Relaxed structures from a DFT study of interstitial H in amorphous InGaZnO4 (cooled at 270 K/ps)

They can include metastable forms and reference structures, such as a clean host or a free molecule. Learned potentials proposed many of the starting structures, and made any amorphous part.

A periodic cell (24 Ga, 1 H, 24 In, 96 O and 24 Zn atoms, charge +1), relaxed in r2SCAN:
169
Lattice="12.8664 0 0 0 12.8664 0 0 0 12.8664" pbc="T T T"
In 7.513 0.38 0.009
O 0.629 6.275 0.048
Zn 2.428 5.563 0.051
O 4.052 6.504 0.157
O 11.269 11.667 0.196
O 6.758 6.842 0.437
O 9.778 6.711 0.661
Zn 9.673 10.658 0.735
O 11.709 4.289 0.892
Ga 3.124 9.059 0.92
O 5.209 1.111 1.026
Zn 9.104 2.992 0.974
O 3.876 10.783 1.041
Zn 10.876 0.513 1.087
Zn 8.121 8.055 1.147
O 8.178 11.731 1.282
In 3.627 2.614 1.353
Ga 0.313 3.244 1.381
O 5.314 3.968 1.417
O 2.093 4.084 1.388
In 0.049 10.23 1.388
O 12.63 1.406 1.487
O 2.473 0.854 1.744
O 7.934 1.615 1.706
Ga 10.644 5.558 1.811
O 1.534 8.777 1.83
Zn 4.15 12.569 1.832
Zn 5.071 6.335 1.903
Zn 6.283 2.366 2.203
O 4.189 8.26 2.225
O 10.963 9.905 2.218
O 9.234 4.432 2.321
Zn 8.328 12.812 2.816
O 10.337 0.257 2.945
O 8.249 8.494 3.025
In 4.673 10.081 3.107
O 0.401 11.631 3.082
Ga 2.268 4.52 3.24
O 11.109 6.676 3.211
In 0.907 0.9 3.264
O 3.722 5.767 3.322
O 1.155 5.977 3.329
O 0.642 3.239 3.381
O 6.582 6.236 3.352
Zn 11.347 11.54 3.416
Ga 7.864 4.845 3.463
O 5.237 12.011 3.451
In 2.38 7.731 3.574
O 3.55 3.093 3.667
In 10.223 8.629 3.651
O 6.685 3.392 3.78
Zn 5.026 4.53 4.08
Ga 6.966 7.884 4.217
Ga 12.586 6.524 4.318
O 2.961 9.892 4.417
Zn 1.574 11.177 4.64
O 8.129 0.474 4.653
O 0.499 8.143 4.74
O 5.66 9.098 4.651
In 10.21 1.262 4.802
O 10.458 10.668 4.849
O 2.207 0.363 4.884
O 12.335 1.231 4.854
Zn 3.591 1.76 5.121
O 10.618 3.264 5.07
Ga 12.541 3.27 5.053
Zn 7.198 2.18 5.191
O 8.403 5.085 5.17
In 6.017 12.116 5.392
O 12.46 5.156 5.582
O 10.593 8.16 5.647
O 5.527 1.245 5.703
O 3.123 7.5 5.679
O 5.531 5.006 5.936
H 3.533 6.652 5.886
O 7.612 7.604 5.953
O 7.487 10.89 6.082
Zn 9.177 11.705 6.074
In 4.091 9.396 6.222
O 0.302 11.44 6.214
O 1.014 2.759 6.336
Ga 11.329 9.866 6.287
Ga 9.509 4.107 6.385
In 0.764 0.647 6.507
Ga 7.122 5.856 6.481
Zn 1.272 8.059 6.522
O 9.922 0.557 6.81
O 8.208 2.795 6.756
Ga 9.514 7.36 6.893
O 4.566 11.417 6.871
O 3.686 2.593 6.95
Ga 4.593 4.279 7.311
Ga 12.317 5.42 7.416
O 8.775 5.681 7.441
O 12.622 9.227 7.394
In 7.324 9.47 7.528
O 10.377 10.889 7.515
O 2.412 9.497 7.599
O 10.863 4.041 7.747
In 5.418 1.515 7.82
Ga 2.017 3.278 7.818
O 2.984 4.902 7.835
O 0.745 6.747 7.824
O 5.404 8.832 7.763
Ga 0.969 10.701 7.833
Ga 8.695 1.445 7.926
O 11.022 6.705 8.008
O 1.986 12.4 8.14
O 7.199 0.427 8.203
O 6.173 6.131 8.25
O 8.985 8.501 8.196
Zn 11.077 12.588 8.236
O 12.416 1.182 8.293
Ga 3.754 11.758 8.527
O 5.653 3.454 8.59
O 0.44 4.234 8.561
Ga 11.936 2.931 8.798
Ga 5.292 7.567 9.049
In 12.218 8.069 9.101
O 4.712 0.291 9.287
In 1.986 5.965 9.316
Zn 9.682 10.265 9.26
O 2.176 2.31 9.448
Ga 6.611 4.785 9.435
O 9.484 1.73 9.54
In 9.709 5.773 9.453
O 3.575 7.288 9.518
O 7.702 10.37 9.52
O 8.303 4.294 9.715
O 0.723 10.369 9.672
Zn 6.864 12.1 9.729
Zn 1.42 0.512 9.758
In 2.525 9.07 9.819
O 3.694 10.729 10.066
O 10.644 11.982 10.055
O 0.978 7.631 10.341
O 10.969 9.231 10.293
O 11.588 3.126 10.597
O 5.942 8.12 10.699
O 11.363 6.205 10.755
O 8.72 7.056 10.846
In 10.943 1.051 10.935
Zn 8.458 2.757 10.867
Zn 7.75 8.882 10.883
O 5.737 5.251 10.995
O 0.012 0.263 11.064
Ga 2.304 3.041 11.129
O 1.875 4.834 11.054
In 12.217 10.959 11.208
In 4.798 0.838 11.383
O 2.797 0.249 11.519
O 6.69 1.978 11.455
O 6.295 12.216 11.552
In 12.518 4.722 11.7
Ga 5.473 6.866 11.944
In 10.496 7.911 11.905
Zn 2.928 11.155 11.895
O 3.935 2.797 11.99
O 2.529 8.885 12.067
Ga 0.886 7.917 12.207
O 0.949 2.697 12.389
In 5.976 3.719 12.361
Zn 8.308 5.878 12.366
O 8.141 3.998 12.484
O 9.696 1.417 12.593
O 12.3 8.989 12.55
O 8.846 9.201 12.579
O 1.117 11.268 12.759
In 1.126 0.525 12.863

A periodic cell (24 Ga, 1 H, 24 In, 96 O and 24 Zn atoms, charge +1), relaxed in HSE06:
169
Lattice="12.8664 0 0 0 12.8664 0 0 0 12.8664" pbc="T T T"
Zn 2.433 5.56 0.041
O 0.65 6.29 0.023
In 7.193 0.308 0.144
O 4.079 6.455 0.155
O 11.283 11.644 0.211
O 6.77 6.854 0.433
O 9.792 6.703 0.649
Zn 9.65 10.682 0.723
O 11.759 4.317 0.899
Ga 3.066 9.098 0.928
Zn 9.125 2.974 0.95
Zn 10.924 0.527 1.079
O 5.245 1.066 1.097
O 3.887 10.767 1.071
Zn 8.139 8.05 1.152
O 8.134 11.726 1.285
In 3.646 2.594 1.35
Ga 0.341 3.245 1.38
O 5.32 3.914 1.41
O 2.121 4.069 1.382
In 0.013 10.254 1.365
O 12.689 1.409 1.494
O 2.493 0.857 1.734
O 7.932 1.598 1.667
Ga 10.649 5.552 1.802
O 1.492 8.82 1.843
Zn 5.052 6.345 1.917
Zn 4.12 12.549 1.869
Zn 6.318 2.386 2.234
O 4.114 8.243 2.22
O 10.956 9.903 2.235
O 9.246 4.424 2.312
Zn 8.41 12.842 2.792
O 10.394 0.263 2.945
O 8.267 8.471 3.036
In 4.655 10.035 3.11
O 0.409 11.638 3.075
Ga 2.302 4.515 3.226
O 11.117 6.667 3.203
In 0.924 0.896 3.261
O 3.749 5.743 3.338
O 1.189 5.975 3.318
O 0.67 3.246 3.384
O 6.606 6.221 3.353
Zn 11.36 11.523 3.439
Ga 7.897 4.841 3.477
O 5.207 11.958 3.471
In 2.344 7.752 3.567
In 10.235 8.614 3.648
O 3.575 3.079 3.653
O 6.729 3.389 3.811
Zn 5.054 4.518 4.092
Ga 6.98 7.865 4.221
Ga 12.601 6.493 4.289
O 2.956 9.875 4.426
O 8.222 0.487 4.645
O 5.658 9.07 4.638
Zn 1.576 11.181 4.636
O 0.479 8.117 4.727
In 10.258 1.263 4.809
O 2.221 0.374 4.873
O 12.366 1.242 4.853
O 10.434 10.678 4.863
Zn 3.594 1.779 5.127
O 10.647 3.256 5.085
Ga 12.572 3.269 5.052
Zn 7.235 2.134 5.198
O 8.443 5.095 5.18
In 5.924 12.063 5.402
O 12.479 5.152 5.573
O 10.541 8.166 5.65
O 5.553 1.206 5.71
O 3.103 7.488 5.66
O 5.556 4.991 5.949
H 3.501 6.635 5.851
O 7.605 7.584 5.958
Zn 9.136 11.754 6.049
O 7.437 10.942 6.142
In 4.076 9.347 6.225
O 0.32 11.465 6.21
O 1.047 2.747 6.333
Ga 11.235 9.854 6.314
Ga 9.522 4.097 6.388
In 0.781 0.648 6.499
Ga 7.132 5.841 6.483
Zn 1.238 8.071 6.508
O 9.923 0.586 6.827
O 8.214 2.8 6.773
O 3.726 2.621 6.941
Ga 9.48 7.352 6.903
O 4.512 11.366 6.854
Ga 4.622 4.305 7.342
Ga 12.312 5.436 7.401
O 12.576 9.25 7.38
O 8.763 5.674 7.463
O 10.324 10.918 7.518
O 2.379 9.486 7.583
In 7.315 9.495 7.551
O 10.878 4.054 7.742
In 5.455 1.537 7.801
Ga 2.048 3.287 7.805
O 0.726 6.766 7.821
O 5.413 8.811 7.752
Ga 0.947 10.702 7.817
O 3.006 4.909 7.854
Ga 8.71 1.468 7.957
O 11.008 6.709 8.015
O 1.962 12.4 8.135
O 8.969 8.523 8.179
Zn 11.063 12.611 8.242
O 7.209 0.473 8.285
O 12.43 1.196 8.282
O 6.145 6.103 8.258
O 0.464 4.252 8.514
Ga 3.718 11.757 8.498
O 5.669 3.448 8.609
Ga 11.979 2.952 8.774
Ga 5.276 7.552 9.044
In 12.201 8.088 9.086
O 4.655 0.319 9.204
In 1.973 5.976 9.299
Zn 9.684 10.294 9.274
O 2.179 2.329 9.443
Ga 6.632 4.78 9.448
In 9.718 5.758 9.464
O 3.549 7.307 9.489
O 7.705 10.369 9.546
O 9.495 1.74 9.573
Zn 1.398 0.536 9.739
O 0.7 10.369 9.656
O 8.317 4.288 9.753
In 2.499 9.074 9.799
Zn 6.89 12.098 9.77
O 3.664 10.725 10.03
O 10.663 12.011 10.068
O 0.959 7.644 10.318
O 10.962 9.233 10.288
O 11.657 3.153 10.566
O 5.935 8.089 10.69
O 11.351 6.201 10.769
O 8.729 7.045 10.843
In 10.981 1.103 10.937
Zn 8.442 2.725 10.91
Zn 7.743 8.857 10.889
O 1.864 4.843 11.033
O 5.753 5.232 11.005
O 0.018 0.27 11.072
Ga 2.292 3.057 11.124
In 4.742 0.878 11.245
In 12.213 10.978 11.202
O 2.786 0.247 11.496
O 6.66 1.94 11.49
O 6.145 12.204 11.532
In 12.518 4.74 11.707
In 10.491 7.914 11.895
Zn 2.922 11.159 11.86
O 3.928 2.779 11.982
Ga 5.488 6.847 11.95
O 2.518 8.88 12.066
Ga 0.87 7.929 12.18
O 0.967 2.697 12.391
In 5.97 3.702 12.359
Zn 8.31 5.868 12.372
O 8.106 3.99 12.498
O 12.29 8.995 12.534
O 9.88 1.542 12.629
O 8.853 9.197 12.579
O 1.126 11.277 12.757
In 1.145 0.531 12.854

A periodic cell (24 Ga, 24 In, 96 O and 24 Zn atoms), relaxed in r2SCAN:
168
Lattice="12.8664 0 0 0 12.8664 0 0 0 12.8664" pbc="T T T"
In 1.011 0.561 0
O 0.585 6.306 0.037
Zn 2.397 5.633 0.104
O 3.926 6.823 0.14
O 6.697 6.857 0.44
Zn 9.669 10.715 0.631
O 9.726 6.704 0.664
O 11.683 4.316 0.891
Ga 3.332 8.814 0.894
Zn 10.669 0.587 1.136
Zn 8.953 3.007 1.052
Zn 8.104 8.08 1.132
O 3.905 10.675 1.109
O 5.079 1.164 1.184
O 8.164 11.728 1.23
Zn 3.816 12.577 1.199
In 3.55 2.682 1.41
Ga 0.254 3.265 1.427
O 5.231 4.049 1.409
O 2.016 4.187 1.445
O 12.483 1.444 1.488
In 0.244 10.043 1.515
O 7.826 1.59 1.736
O 2.307 0.975 1.758
Ga 10.616 5.563 1.805
Zn 5.186 6.369 1.888
O 1.745 8.621 1.901
O 11.025 9.948 2.065
Zn 6.173 2.32 2.292
O 4.479 8.314 2.281
O 9.232 4.433 2.375
Zn 7.928 12.677 2.88
O 10.194 0.176 2.956
O 8.271 8.499 3.009
In 4.896 10.28 3.037
O 0.421 11.604 3.048
O 11.172 6.721 3.125
In 0.804 0.905 3.249
O 3.743 5.819 3.205
Ga 2.205 4.617 3.305
Zn 11.337 11.553 3.299
O 0.544 3.325 3.398
O 6.619 6.252 3.392
Ga 7.849 4.84 3.505
O 5.999 11.953 3.461
In 10.263 8.655 3.567
O 3.472 3.198 3.718
O 1.254 6.133 3.72
In 2.72 7.75 3.658
O 6.617 3.431 3.771
Zn 4.98 4.607 4.103
Ga 6.985 7.919 4.231
O 3.156 10.118 4.293
Ga 12.503 6.637 4.417
Zn 1.679 11.238 4.582
O 8.049 0.607 4.681
O 5.724 9.155 4.655
O 10.668 10.5 4.75
O 2.182 0.427 4.831
In 10.1 1.179 4.812
O 12.264 1.197 4.829
O 0.125 8.395 4.848
Zn 3.575 1.796 5.115
Ga 12.45 3.288 5.068
Zn 7.129 2.286 5.245
O 10.556 3.178 5.154
O 8.356 4.994 5.23
In 6.273 12.183 5.509
O 12.288 5.181 5.606
O 10.547 8.019 5.584
O 5.484 1.281 5.711
O 3.074 7.714 5.707
O 5.542 4.907 5.965
O 7.593 7.56 5.973
Ga 11.765 9.581 6.012
O 7.703 10.846 6.137
Zn 9.493 11.345 6.124
O 0.395 11.372 6.131
In 4.141 9.469 6.157
O 0.927 2.777 6.338
In 0.746 0.638 6.431
Zn 1.363 7.884 6.446
Ga 9.464 4.049 6.457
Ga 7.087 5.826 6.512
O 9.899 0.352 6.817
O 8.21 2.708 6.833
Ga 9.495 7.332 6.884
O 4.745 11.47 6.88
O 3.596 2.589 6.958
Ga 4.535 4.26 7.326
O 0.089 9.119 7.387
O 10.782 10.62 7.421
Ga 12.269 5.362 7.46
O 8.746 5.662 7.476
In 7.314 9.437 7.531
In 5.324 1.468 7.816
Ga 1.942 3.258 7.846
O 10.788 4.025 7.841
O 0.744 6.648 7.808
O 5.403 8.833 7.764
O 2.713 9.921 7.78
Ga 1.015 10.739 7.825
Ga 8.679 1.287 7.928
O 2.952 4.839 7.948
O 11.013 6.699 8.032
Zn 11.175 12.443 8.138
O 1.928 12.492 8.074
O 7.117 0.358 8.191
O 8.977 8.461 8.206
O 12.382 1.167 8.258
O 6.136 6.082 8.277
Ga 3.69 11.637 8.471
O 5.593 3.411 8.612
O 0.36 4.162 8.624
Ga 11.82 2.874 8.879
Ga 5.277 7.555 9.023
In 12.245 8.077 9.043
Zn 9.778 10.165 9.124
O 4.527 0.294 9.258
In 1.983 5.976 9.348
Zn 1.117 0.621 9.529
O 9.461 1.639 9.545
O 2.131 2.291 9.502
Ga 6.543 4.731 9.479
In 9.673 5.75 9.46
O 3.563 7.315 9.539
O 7.786 10.352 9.503
O 0.724 10.399 9.676
Zn 6.904 12.039 9.729
O 8.247 4.285 9.802
In 2.559 9.12 9.835
O 10.69 11.878 9.916
O 3.671 10.805 10.173
O 0.987 7.659 10.313
O 11.004 9.164 10.297
O 11.529 3.006 10.682
O 5.954 8.118 10.67
O 11.329 6.138 10.783
Zn 7.781 8.874 10.846
Zn 8.487 2.725 10.922
O 8.705 7.042 10.854
O 0.027 0.26 11.029
In 10.828 0.837 11.011
O 5.636 5.248 11.032
O 1.875 4.866 11.102
Ga 2.281 3.074 11.151
In 12.207 10.917 11.224
In 4.777 0.822 11.274
O 6.637 1.98 11.448
O 6.298 12.223 11.521
In 12.48 4.663 11.71
Ga 5.434 6.896 11.921
In 10.5 7.871 11.91
Zn 2.772 11.05 11.929
O 3.893 2.768 11.993
O 3.036 0.096 12.144
O 2.457 8.988 12.107
Ga 0.866 7.925 12.163
O 0.933 2.731 12.429
In 5.921 3.685 12.388
Zn 8.26 5.878 12.361
O 9.515 1.519 12.542
O 8.048 4.022 12.545
O 12.3 8.996 12.59
O 8.858 9.188 12.557
O 10.966 11.98 12.71
O 0.94 11.291 12.836
In 7.5 0.391 12.863

A periodic cell (24 Ga, 24 In, 96 O and 24 Zn atoms), relaxed in HSE06:
168
Lattice="12.8664 0 0 0 12.8664 0 0 0 12.8664" pbc="T T T"
O 0.601 6.319 0.009
Zn 2.401 5.631 0.091
O 3.94 6.8 0.135
O 6.705 6.864 0.432
Zn 9.678 10.706 0.631
O 9.743 6.697 0.653
O 11.706 4.334 0.888
Ga 3.306 8.87 0.919
Zn 8.934 3.009 1.046
Zn 10.675 0.565 1.135
Zn 8.12 8.069 1.137
O 5.053 1.168 1.2
O 3.92 10.685 1.157
O 8.189 11.746 1.221
Zn 3.796 12.581 1.195
In 3.545 2.675 1.394
Ga 0.262 3.263 1.421
O 5.229 4.022 1.394
O 2.024 4.178 1.439
O 12.488 1.448 1.48
In 0.234 10.058 1.505
O 2.288 0.987 1.748
O 7.815 1.586 1.722
Ga 10.618 5.56 1.801
Zn 5.18 6.387 1.881
O 1.734 8.659 1.931
O 11.04 9.932 2.083
Zn 6.171 2.334 2.279
O 4.446 8.317 2.284
O 9.23 4.438 2.37
Zn 7.919 12.671 2.88
O 10.221 0.175 2.968
O 8.292 8.481 3.019
O 0.425 11.612 3.045
O 11.172 6.71 3.128
In 4.89 10.275 3.064
In 0.797 0.907 3.241
O 3.75 5.812 3.202
Ga 2.217 4.608 3.292
Zn 11.346 11.538 3.321
O 0.547 3.325 3.391
O 6.63 6.248 3.385
Ga 7.855 4.836 3.513
O 6.016 11.925 3.487
In 2.736 7.728 3.647
In 10.275 8.643 3.575
O 3.476 3.2 3.716
O 1.269 6.127 3.705
O 6.628 3.428 3.774
Zn 4.988 4.603 4.102
Ga 6.995 7.907 4.233
O 3.178 10.158 4.326
Ga 12.517 6.609 4.399
O 5.721 9.129 4.648
Zn 1.683 11.26 4.587
O 8.066 0.604 4.679
O 2.173 0.448 4.821
In 10.107 1.183 4.808
O 12.271 1.205 4.826
O 10.665 10.484 4.76
O 0.075 8.359 4.882
Zn 3.571 1.807 5.123
Ga 12.459 3.277 5.064
Zn 7.13 2.267 5.245
O 10.564 3.17 5.154
O 8.362 4.989 5.236
In 6.26 12.177 5.52
O 12.306 5.17 5.599
O 10.492 8.03 5.597
O 5.488 1.266 5.739
O 3.051 7.74 5.686
O 5.538 4.908 5.969
O 7.584 7.541 5.974
Ga 11.711 9.539 6.042
Zn 9.479 11.346 6.113
In 4.142 9.464 6.16
O 7.682 10.862 6.178
O 0.404 11.401 6.152
O 0.934 2.767 6.34
In 0.75 0.642 6.426
Zn 1.342 7.897 6.442
Ga 9.468 4.04 6.456
Ga 7.085 5.814 6.512
O 9.892 0.353 6.81
O 8.219 2.703 6.83
Ga 9.458 7.325 6.892
O 4.749 11.455 6.894
O 3.607 2.597 6.964
Ga 4.539 4.262 7.332
Ga 12.265 5.364 7.45
O 0.066 9.135 7.404
O 10.751 10.616 7.421
O 8.739 5.652 7.481
In 7.306 9.449 7.556
In 5.329 1.474 7.833
Ga 1.947 3.262 7.843
O 10.796 4.024 7.828
O 0.736 6.653 7.813
O 5.411 8.817 7.754
O 2.702 9.913 7.774
Ga 1.017 10.745 7.826
Ga 8.682 1.289 7.928
O 2.958 4.837 7.96
O 11.005 6.695 8.03
Zn 11.159 12.445 8.132
O 1.937 12.496 8.076
O 7.118 0.382 8.224
O 12.38 1.17 8.25
O 8.949 8.452 8.213
O 6.124 6.071 8.278
Ga 3.684 11.649 8.468
O 5.607 3.413 8.604
O 0.362 4.168 8.598
Ga 11.835 2.883 8.869
Ga 5.271 7.546 9.016
In 12.241 8.059 9.04
Zn 9.784 10.158 9.13
O 4.523 0.304 9.265
In 1.983 5.984 9.338
Zn 1.106 0.628 9.52
O 9.463 1.635 9.547
O 2.114 2.3 9.496
Ga 6.549 4.731 9.478
In 9.673 5.758 9.459
O 3.553 7.325 9.519
O 7.792 10.35 9.515
O 0.741 10.431 9.686
Zn 6.921 12.04 9.744
O 8.253 4.301 9.812
In 2.557 9.123 9.816
O 10.704 11.888 9.92
O 3.668 10.798 10.155
O 0.993 7.679 10.299
O 11.019 9.155 10.29
O 11.55 3.014 10.669
O 5.953 8.096 10.661
O 11.328 6.136 10.78
Zn 8.478 2.724 10.914
O 8.722 7.039 10.855
Zn 7.776 8.861 10.853
O 0.024 0.275 11.037
In 10.835 0.847 11.002
O 5.65 5.24 11.034
Ga 2.276 3.078 11.142
O 1.859 4.865 11.079
In 12.206 10.927 11.217
In 4.78 0.819 11.28
O 6.63 1.98 11.46
O 6.306 12.243 11.531
In 12.481 4.672 11.708
Ga 5.436 6.888 11.923
In 10.504 7.871 11.902
Zn 2.735 11.063 11.881
O 3.889 2.763 11.977
O 3.039 0.092 12.142
Ga 0.867 7.94 12.147
O 2.461 8.994 12.118
O 0.942 2.734 12.428
In 5.915 3.68 12.38
Zn 8.263 5.877 12.363
O 9.524 1.504 12.535
O 8.036 4.021 12.541
O 12.301 9.001 12.582
O 8.872 9.176 12.559
O 10.978 11.962 12.708
O 0.935 11.301 12.834
In 7.517 0.393 12.86
In 1.011 0.57 12.863

A periodic cell (24 Ga, 1 H, 24 In, 96 O and 24 Zn atoms, charge +1), relaxed in r2SCAN:
169
Lattice="12.8664 0 0 0 12.8664 0 0 0 12.8664" pbc="T T T"
In 7.502 0.403 0.027
O 0.609 6.287 0.028
Zn 2.413 5.585 0.068
O 3.922 6.8 0.147
O 6.689 6.842 0.477
O 9.747 6.718 0.677
Zn 9.65 10.711 0.672
Ga 3.284 8.761 0.836
O 11.718 4.299 0.902
O 5.216 1.11 1.046
Zn 9.065 3.025 1.006
Zn 10.845 0.583 1.073
O 3.867 10.643 1.05
Zn 8.086 8.072 1.159
In 3.616 2.589 1.338
O 8.143 11.736 1.297
Ga 0.319 3.241 1.378
O 5.277 4.001 1.398
O 2.111 4.099 1.383
O 12.626 1.404 1.483
In 0.198 10.091 1.473
O 7.918 1.633 1.738
Zn 4.147 12.508 1.745
O 2.478 0.829 1.752
Ga 10.647 5.571 1.811
O 1.655 8.611 1.779
Zn 5.134 6.327 1.94
O 11.023 9.948 2.14
Zn 6.257 2.385 2.219
O 4.294 8.198 2.317
O 9.248 4.447 2.352
Zn 8.32 12.811 2.822
O 10.338 0.272 2.921
O 8.25 8.523 3.028
In 4.632 10.079 3.097
O 0.434 11.59 3.084
Ga 2.282 4.491 3.246
O 11.141 6.715 3.179
In 0.921 0.881 3.251
O 3.743 5.738 3.31
O 0.653 3.226 3.371
O 1.179 5.945 3.38
O 6.614 6.256 3.389
Zn 11.364 11.56 3.356
O 5.192 12.017 3.438
Ga 7.877 4.858 3.494
In 2.432 7.68 3.599
In 10.242 8.671 3.596
O 3.561 3.072 3.673
O 6.688 3.404 3.793
Zn 5.025 4.514 4.114
Ga 6.966 7.926 4.234
Ga 12.59 6.527 4.321
O 2.947 9.862 4.427
O 8.16 0.474 4.656
O 0.515 8.146 4.717
O 5.672 9.159 4.674
Zn 1.581 11.165 4.667
O 12.343 1.231 4.831
In 10.221 1.272 4.783
O 10.46 10.67 4.785
O 2.213 0.351 4.885
Ga 12.546 3.28 5.045
Zn 3.601 1.744 5.133
O 10.624 3.268 5.076
Zn 7.206 2.161 5.193
O 8.409 5.091 5.199
In 5.954 12.08 5.381
O 12.439 5.162 5.588
O 10.57 8.163 5.608
O 5.539 1.229 5.716
O 3.14 7.479 5.702
H 3.538 6.634 5.944
O 5.526 5.008 5.965
O 7.602 7.612 5.969
Zn 9.159 11.731 6.022
O 7.465 10.928 6.111
In 4.084 9.393 6.235
Ga 11.304 9.865 6.245
O 0.277 11.448 6.203
O 1.02 2.765 6.322
Ga 9.505 4.102 6.4
In 0.765 0.651 6.479
Ga 7.114 5.865 6.506
Zn 1.26 8.053 6.512
O 9.935 0.574 6.796
O 8.201 2.793 6.767
Ga 9.517 7.361 6.879
O 4.518 11.424 6.873
O 3.687 2.586 6.961
Ga 4.58 4.268 7.33
Ga 12.305 5.41 7.43
O 12.593 9.223 7.358
O 8.765 5.689 7.461
In 7.333 9.472 7.524
O 10.34 10.884 7.455
O 2.38 9.486 7.58
In 5.44 1.52 7.835
Ga 1.996 3.275 7.825
O 10.849 4.038 7.761
O 2.968 4.894 7.843
O 0.737 6.742 7.819
O 5.407 8.843 7.769
Ga 0.94 10.694 7.816
Ga 8.719 1.453 7.938
O 11.016 6.708 8.01
O 1.95 12.397 8.125
O 8.992 8.494 8.194
Zn 11.084 12.582 8.178
O 7.221 0.454 8.255
O 12.436 1.19 8.289
O 6.171 6.145 8.284
Ga 3.722 11.777 8.542
O 5.637 3.462 8.623
O 0.416 4.216 8.581
Ga 11.876 2.922 8.844
Ga 5.28 7.588 9.06
In 12.207 8.095 9.086
Zn 9.695 10.266 9.23
O 4.696 0.304 9.286
In 1.975 5.966 9.321
O 9.561 1.778 9.522
O 2.173 2.298 9.456
Ga 6.578 4.798 9.478
In 9.666 5.815 9.461
O 3.562 7.295 9.521
O 7.714 10.368 9.516
Zn 1.233 0.581 9.626
O 0.671 10.331 9.647
Zn 6.893 12.099 9.745
O 8.274 4.318 9.776
In 2.504 9.081 9.8
O 10.669 11.964 9.967
O 3.667 10.732 10.053
O 0.957 7.621 10.33
O 10.951 9.223 10.309
O 11.61 3.084 10.654
O 5.926 8.146 10.713
O 11.318 6.197 10.776
Zn 8.504 2.76 10.905
O 8.679 7.075 10.87
Zn 7.739 8.91 10.889
In 10.905 0.954 10.985
O 5.662 5.269 11.036
O 0.02 0.255 11.051
Ga 2.308 3.041 11.13
O 1.901 4.84 11.073
In 12.205 10.948 11.227
In 4.8 0.799 11.38
O 6.7 1.97 11.445
O 6.321 12.203 11.562
O 2.873 0.142 11.691
In 12.499 4.724 11.699
In 10.476 7.915 11.921
O 3.938 2.77 11.981
Ga 5.441 6.898 11.952
O 2.468 8.978 12.039
Zn 2.892 11.071 11.992
Ga 0.864 7.93 12.183
O 0.981 2.682 12.408
In 5.966 3.69 12.353
Zn 8.276 5.896 12.384
O 8.096 4.029 12.523
O 9.617 1.512 12.563
O 12.283 8.993 12.58
O 8.819 9.205 12.596
O 0.991 11.268 12.812
O 11.033 11.866 12.819
In 1.128 0.517 12.853
